Relaxed structures from a DFT study of the aqueous cleavage of the B-N bond of B(OH)2-NHBH2 (a cluster model of boron nitride) by OH⁻; 3 further explicit waters

They can include metastable forms and fragments. Learned potentials proposed many of the starting structures.

The reactants' complex (2 B, 12 H, 1 N and 6 O atoms, charge -1, singlet), relaxed in B3LYP-D4 in a continuum of water:
21
pbc="F F F"
B 2.638 -0.825 -2.552
N 1.827 -0.118 -1.663
B 0.641 -0.545 -0.881
O 0.252 -1.871 -1.071
O 0.025 0.312 -0.067
O -1.904 -2.657 0.553
O 0.851 2.61 0.809
O -2.113 -0.027 1.283
O -1.158 2.233 2.757
H 3.572 -0.268 -3.089
H 2.417 -1.99 -2.794
H 2.072 0.859 -1.505
H -0.507 -2.126 -0.501
H 0.57 1.728 0.392
H -2.073 -1.756 0.926
H -1.592 -3.186 1.302
H 0.608 3.288 0.162
H -2.844 0.338 0.763
H -1.271 0.099 0.702
H -0.44 2.46 2.124
H -1.571 1.442 2.35

The products' complex (2 B, 12 H, 1 N and 6 O atoms, charge -1, singlet), relaxed in B3LYP-D4 in a continuum of water:
21
pbc="F F F"
B -2.286 1.29 -1.073
N -1.34 0.279 -1.023
B 0.548 -0.601 1.801
O 0.292 -1.96 1.61
O 0.246 -0.198 3.116
O 1.01 0.235 0.87
O 0.69 -2.82 -1.027
O 0.45 2.808 1.05
O 2.1 -0.526 -1.356
H -3.201 1.227 -1.864
H -2.193 2.235 -0.321
H -1.373 -0.537 -1.629
H 0.438 -2.249 0.682
H 0.43 0.745 3.234
H -0.542 0.274 -0.38
H -0.15 -2.751 -1.507
H 1.202 -2.012 -1.29
H -0.425 2.872 0.638
H 0.672 1.828 1.002
H 1.751 0.06 -2.044
H 1.68 -0.2 -0.487

An intermediate (2 B, 12 H, 1 N and 6 O atoms, charge -1, singlet), relaxed in B3LYP-D4 in a continuum of water:
21
pbc="F F F"
B -3.289 -0.635 -0.339
N -2.275 0.298 -0.218
B -0.752 0.134 -0.017
O -0.011 0.707 -1.174
O -0.271 0.937 1.133
O -0.42 -1.292 0.201
O 2.347 1.263 1.725
O 2.715 0.628 -0.985
O 2.114 -2.109 -0.473
H -3.043 -1.825 -0.272
H -4.44 -0.29 -0.517
H -2.551 1.278 -0.297
H -0.309 0.29 -1.994
H -0.72 0.652 1.941
H -1.141 -1.867 -0.092
H 2.457 2.198 1.953
H 1.376 1.157 1.53
H 1.736 0.68 -1.134
H 2.795 0.905 -0.046
H 2.499 -1.234 -0.694
H 1.184 -1.875 -0.231
